In2TiSe3 (P21/m)

This crystal was modelled from In2ZrSe3 (P21/m; itself a constructed crystal) by replacing Zr by Ti.

How was it computed?
r2SCAN+rVV10: meta-GGA DFT (VASP), gave the structure
rev-vdW-DF2: plane-wave DFT (VASP), relaxed for itself

Computing times, on virtual CPUs of a shared AMD EPYC server
Method | k-points | One run
r2SCAN+rVV10 (VASP) | 3×6×2 | 5.5 min on 2 CPUs
rev-vdW-DF2 (VASP) | 3×6×2 | 3.1 min on 2 CPUs
TPSS (VASP) | 3×6×2 | 4.2 min on 2 CPUs
One run is the wall time to compute the 12-atom cell from scratch, at fixed geometry with those k-points, plus any analysis of its bands, orbitals and charges, which differs between methods.

Where are the atoms?
The crystal is monoclinic, P21/m (No. 11), with a = 7.752 Å, b = 3.744 Å, c = 10.289 Å, β = 97.2°. Its sites are Se 2e (0.869, 1/4, 0.3084), 2e (0.449, 3/4, 0.2875), 2e (0.699, 3/4, 0.0133); Ti 2e (0.584, 1/4, 0.1572); In 2e (0.070, 3/4, 0.1626), 2e (0.257, 1/4, 0.5079). Ti has 6 Se at 2.54 to 2.63 Å.

What does the calculation predict?
Formation energy (eV/atom): r2SCAN+rVV10 gives −0.815, rev-vdW-DF2 gives −0.724
Volume per atom (Å³): r2SCAN+rVV10 gives 24.69, rev-vdW-DF2 gives 24.88

It has no band gap in r2SCAN+rVV10. SCAN+rVV10 in the program VASP has no result, as its relaxation didn't settle in 14 steps.